Relaxed structures: P42/mnm SnO2(100) on R3m BaTiO3(11-20)

3 cells of SnO2(100) on 2 of BaTiO3(11-20), with [01-1] along [1-102]; the film is strained by +1.8% and −2.6% in the plane and +0.8% along its normal. The learned potential PET-MAD placed the film on the substrate, for up to three pairs of terminations. DFT then relaxed up to 6 Å on each side of the interface, with the rest of the substrate held and the rest of the film rigid, and the same atoms of each slab alone.

The interface (14 Ba, 90 O, 24 Sn and 14 Ti atoms), relaxed in r2SCAN+rVV10:
142
Lattice="0.0153 5.6645 0 -8.0031 0 0 0 0 51.84" pbc="T T F"
O -6.028 4.232 6.515
O -2.026 4.232 6.515
Ba -4.006 5.642 7.547
Ba -0.004 5.642 7.547
O -4.043 2.667 7.691
O -0.041 2.667 7.691
Ti -5.999 3.031 7.77
Ti -1.997 3.031 7.77
O -6.046 1.244 9.031
O -2.044 1.244 9.031
O -6.033 4.158 9.182
O -2.031 4.158 9.182
Ti -5.945 0.079 10.489
Ti -1.943 0.079 10.489
Ba -3.997 2.823 10.545
Ba 0.005 2.823 10.545
O -4.062 5.612 10.492
O -0.061 5.612 10.492
O -6.042 1.338 11.91
O -2.04 1.338 11.91
O -6.034 4.17 11.945
O -2.033 4.17 11.945
O -4.062 2.771 13.341
O -0.06 2.771 13.341
Ti -5.956 2.886 13.341
Ti -1.955 2.886 13.341
Ba -3.989 5.661 13.341
Ba 0.013 5.661 13.341
O -6.034 4.17 14.737
O -2.033 4.17 14.737
O -6.042 1.338 14.772
O -2.04 1.338 14.772
Ti -5.964 0.054 16.168
Ti -1.962 0.054 16.168
Ba -3.997 2.829 16.168
Ba 0.005 2.829 16.168
O -4.054 5.604 16.168
O -0.053 5.604 16.168
O -6.042 1.338 17.564
O -2.04 1.338 17.564
O -6.034 4.17 17.599
O -2.033 4.17 17.599
O -4.062 2.771 18.995
O -0.06 2.771 18.995
Ti -5.956 2.886 18.995
Ti -1.955 2.886 18.995
Ba -3.989 5.661 18.995
Ba 0.013 5.661 18.995
O -6.035 1.341 20.415
O -2.05 1.338 20.437
O -6.029 4.179 20.408
O -2.036 4.159 20.377
Ti -5.969 0.029 21.777
Ba -3.958 2.828 21.802
Ba -0.019 2.848 21.849
O -4.08 5.611 21.824
O -0.042 5.625 21.761
Ti -1.939 0.067 21.852
O -1.998 1.291 23.246
O -6.08 1.428 23.188
O -6.109 4.247 23.311
O -1.96 4.156 23.262
O -4.051 2.875 24.443
Ba -7.96 0.074 24.546
Ti -5.848 2.773 24.607
Ba -4.024 5.629 24.554
Ti -1.99 3.038 24.842
O -0.147 2.85 24.975
O -5.705 1.307 25.872
O -2.253 4.439 25.965
O -2.708 1.671 26.4
O -5.675 3.809 26.379
O -0.017 0.036 26.971
Sn -4.622 2.058 27.393
Sn -1.941 0.084 27.554
Sn -7.267 3.973 27.632
O -3.866 0.3 28.307
O -6.476 2.264 28.43
O -1.152 3.983 28.443
O -3.815 3.179 28.902
O -1.209 1.207 29.104
O -6.448 5.045 29.106
Sn -7.288 1.094 29.909
Sn -1.972 2.923 29.922
Sn -4.59 4.871 29.908
O -5.405 0.908 30.805
O -0.092 2.764 30.833
O -2.747 4.649 30.794
O -2.771 1.816 31.402
O -5.401 3.716 31.394
O -0.073 5.606 31.404
Sn -1.952 0.135 32.299
Sn -4.614 2.023 32.299
Sn -7.277 3.911 32.299
O -3.803 0.343 33.223
O -6.465 2.231 33.223
O -1.125 4.119 33.223
O -1.133 1.288 33.771
O -3.796 3.176 33.771
O -6.459 5.064 33.771
Sn -7.285 1.08 34.694
Sn -1.945 2.968 34.694
Sn -4.607 4.857 34.694
O -5.434 0.873 35.615
O -0.093 2.761 35.615
O -2.756 4.65 35.615
O -2.761 1.818 36.168
O -5.424 3.706 36.168
O -0.084 5.594 36.168
Sn -1.952 0.135 37.088
Sn -4.614 2.023 37.088
Sn -7.277 3.911 37.088
O -3.803 0.343 38.011
O -6.465 2.231 38.011
O -1.125 4.119 38.011
O -1.133 1.288 38.559
O -3.796 3.176 38.559
O -6.459 5.064 38.559
Sn -7.285 1.08 39.483
Sn -1.945 2.968 39.483
Sn -4.607 4.857 39.483
O -5.427 0.879 40.385
O -0.086 2.767 40.385
O -2.749 4.655 40.385
O -2.754 1.826 40.97
O -5.417 3.714 40.97
O -0.076 5.602 40.97
Sn -1.956 0.13 41.87
Sn -4.619 2.018 41.87
Sn -7.281 3.906 41.87
O -3.841 0.294 42.743
O -6.504 2.182 42.743
O -1.163 4.07 42.743
O -1.214 1.182 43.438
O -3.877 3.07 43.438
O -6.539 4.958 43.438
Sn -7.253 1.13 44.295
Sn -1.912 3.018 44.295
Sn -4.575 4.906 44.295
O -5.573 0.678 45.31
O -0.233 2.566 45.31
O -2.896 4.454 45.31

The strained slab of P42/mnm SnO2(100) alone (48 O and 24 Sn atoms), relaxed in r2SCAN+rVV10:
72
Lattice="0.0153 5.6645 0 -8.0031 0 0 0 0 32" pbc="T T F"
O -2.876 1.653 6.593
O -5.539 3.541 6.593
O -0.199 5.429 6.592
Sn -1.899 0.209 7.603
Sn -4.562 2.097 7.603
Sn -7.225 3.985 7.603
O -3.866 0.258 8.461
O -6.528 2.147 8.461
O -1.188 4.035 8.461
O -1.155 1.258 9.152
O -3.818 3.147 9.152
O -6.481 5.035 9.151
Sn -7.272 1.097 10.027
Sn -1.932 2.985 10.027
Sn -4.595 4.873 10.026
O -5.409 0.903 10.927
O -0.069 2.791 10.927
O -2.731 4.679 10.927
O -2.741 1.845 11.507
O -5.404 3.733 11.507
O -0.064 5.621 11.507
Sn -1.938 0.156 12.411
Sn -4.601 2.045 12.411
Sn -7.263 3.933 12.411
O -3.789 0.364 13.334
O -6.452 2.253 13.334
O -1.111 4.141 13.334
O -1.12 1.309 13.883
O -3.783 3.197 13.883
O -6.445 5.085 13.883
Sn -7.272 1.102 14.806
Sn -1.931 2.99 14.806
Sn -4.594 4.878 14.806
O -5.42 0.895 15.727
O -0.08 2.783 15.727
O -2.743 4.671 15.727
O -2.748 1.839 16.28
O -5.411 3.728 16.28
O -0.07 5.616 16.28
Sn -1.938 0.156 17.199
Sn -4.601 2.045 17.199
Sn -7.263 3.933 17.199
O -3.789 0.364 18.123
O -6.452 2.253 18.123
O -1.111 4.141 18.123
O -1.12 1.309 18.671
O -3.783 3.197 18.671
O -6.445 5.085 18.671
Sn -7.272 1.102 19.594
Sn -1.931 2.99 19.594
Sn -4.594 4.878 19.594
O -5.413 0.9 20.497
O -0.073 2.788 20.497
O -2.736 4.677 20.497
O -2.741 1.847 21.082
O -5.404 3.735 21.082
O -0.063 5.623 21.082
Sn -1.943 0.151 21.982
Sn -4.606 2.04 21.982
Sn -7.268 3.928 21.982
O -3.828 0.315 22.855
O -6.491 2.204 22.855
O -1.15 4.092 22.855
O -1.201 1.203 23.549
O -3.863 3.092 23.549
O -6.526 4.98 23.549
Sn -7.24 1.151 24.407
Sn -1.899 3.039 24.407
Sn -4.562 4.928 24.407
O -5.56 0.699 25.422
O -0.22 2.587 25.422
O -2.882 4.476 25.422
